Relaxed structures from a DFT study of interstitial O in amorphous In-Zn oxide (In:Zn = 5:1)

They can include metastable forms and reference structures, such as a clean host or a free molecule. Learned potentials proposed many of the starting structures, and made any amorphous part.

A periodic cell (In60O103Zn12, charge -2), relaxed in HSE06:
175
Lattice="13.2377 0 0 0 13.2377 0 0 0 13.2377" pbc="T T T"
O 9.725 0.78 0.09
O 11.282 7.29 0.107
O 0.348 9.456 0.116
O 12.17 4.094 0.197
In 5.686 8.316 0.24
O 4.641 11.689 0.172
In 3.175 13.104 0.225
O 5.002 6.384 0.284
In 3.093 5.252 0.414
In 12.956 6.059 0.484
O 7.007 1.851 0.62
O 12.772 0.676 0.726
In 7.829 13.194 0.651
In 8.888 7.139 0.949
O 3.578 9.064 0.867
In 0.221 2.663 1.027
O 1.811 6.83 0.981
Zn 0.786 11.255 1.01
In 11.562 9.279 1.089
O 9.192 11.575 1.117
O 3.975 1.326 1.313
O 7.59 4.442 1.33
In 10.998 12.952 1.292
O 4.566 3.955 1.356
O 1.872 3.834 1.764
O 9.435 8.947 1.921
O 6.199 9.504 1.861
O 12.227 11.305 1.918
In 5.824 5.499 1.987
O 2.401 11.846 1.976
In 4.541 10.892 2.116
O 6.672 12.066 2.12
O 9.891 6.061 2.449
O 7.231 7.03 2.415
In 7.388 2.818 2.587
O 12.895 5.78 2.573
In 2.907 7.998 2.553
In 8.08 10.512 2.594
In 3.635 2.679 2.806
O 12.571 3.008 2.866
O 8.135 0.911 3.038
In 11.123 4.524 2.99
O 11.97 8.725 2.968
O 4.417 6.667 3.196
O 11.146 0.329 3.3
O 5.602 2.068 3.612
O 9.275 3.455 3.604
In 1.113 4.506 3.617
In 6.266 0.096 3.702
In 8.326 5.589 3.703
In 5.974 8.392 3.686
O 4.111 9.438 3.697
O 6.547 4.574 3.851
In 10.126 8.618 3.944
O 1.509 8.689 3.861
O 4.466 12.255 3.891
In 2.357 12.657 3.9
O 2.288 1.497 3.959
In 13.092 7.389 4.048
In 11.821 11.618 4.065
O 9.897 10.735 4.185
In 12.83 1.518 4.262
O 3.252 4.131 4.314
In 9.611 1.385 4.368
O 7.534 9.646 4.474
O 0.288 12.886 4.572
O 11.403 5.187 4.927
O 1.205 6.094 4.884
O 9.022 7.14 4.929
In 4.483 5.795 5.161
O 0.523 3.176 5.253
Zn 5.795 3.004 5.362
O 11.581 7.976 5.41
O 11.229 2.101 5.544
O 5.948 7.413 5.497
In 2.713 9.32 5.491
O 6.822 12.391 5.479
O 2.339 11.423 5.579
Zn 4.879 11.6 5.746
In 2.476 2.693 5.821
O 9.762 13.129 5.835
O 12.405 10.959 5.963
In 8.671 11.274 5.952
O 7.435 2.152 6.176
O 3.389 7.234 6.331
In 12.121 3.885 6.415
In 10.433 6.35 6.402
In 7.69 8.015 6.397
O 4.37 2.119 6.504
O 5.546 4.613 6.493
O 4.455 9.977 6.659
In 0.74 12.163 6.753
In 1.63 6.174 6.941
O 1.058 8.63 6.924
In 12.257 9.19 6.953
O 9.094 9.434 7.024
O 8.242 6.031 7.147
O 1.681 0.949 7.173
In 8.232 3.801 7.194
O 2.56 4.301 7.185
In 6.861 0.394 7.277
In 10.608 1.076 7.339
Zn 4.854 8.159 7.347
O 10.232 4.457 7.357
O 12.923 5.529 7.402
O 4.938 12.653 7.53
Zn 3.575 0.749 7.688
O 8.275 12.211 7.836
O 11.153 7.563 7.963
O 12.338 13.205 7.984
O 12.017 2.647 8.148
In 4.422 3.834 8.07
O 6.621 8.055 8.293
O 9.223 2.21 8.431
O 1.462 11.103 8.475
Zn 4.713 10.835 8.555
In 0.443 1.697 8.759
In 1.856 9.004 8.832
O 11.61 10.119 8.83
O 7.001 4.048 8.896
In 7.292 6.132 9.011
O 3.889 8.888 9.017
In 9.891 8.912 8.971
O 1.333 6.891 9.068
O 3.901 2.073 9.233
Zn 10.524 3.551 9.193
In 12.495 6.438 9.198
In 11.448 12.053 9.443
O 6.751 0.727 9.52
O 4.088 5.295 9.514
O 6.327 10.733 9.742
Zn 7.651 2.444 9.894
O 1.147 3.525 9.91
In 7.983 12.089 9.874
O 8.874 7.328 9.974
Zn 4.899 0.577 10.099
O 1.435 0.631 10.226
O 3.942 11.987 10.236
O 11.33 5 10.303
O 9.856 12.96 10.298
In 2.192 5.478 10.435
Zn 4.422 7.697 10.424
O 8.857 10.094 10.396
In 1.828 11.76 10.42
In 7.133 8.733 10.468
O 11.788 7.915 10.574
O 6.162 6.738 10.666
O 1.45 9.578 10.856
O 12.813 11.81 10.949
O 11.978 1.813 10.966
In 2.644 2.371 10.955
O 9.068 2.9 11.153
Zn 5.184 5.053 11.157
In 12.798 3.738 11.416
In 10.371 6.627 11.438
In 12.593 9.693 11.368
Zn 10.136 1.291 11.502
O 3.038 7.051 11.59
O 5.316 9.136 11.644
In 5.39 11.211 11.595
O 6.244 3.579 11.748
O 0.529 5.616 11.785
O 4.129 1.116 11.864
O 3.389 4.172 11.919
In 0.061 0.476 11.954
O 7.417 11.96 12.091
O 1.149 2.287 12.456
O 8.928 5.795 12.587
O 10.945 10.161 12.558
In 8.914 10.415 12.55
O 1.569 12.243 12.563
In 8.096 3.871 12.668
In 2.124 8.494 12.696
O 7.831 8.599 12.75
In 5.136 2.466 13.148
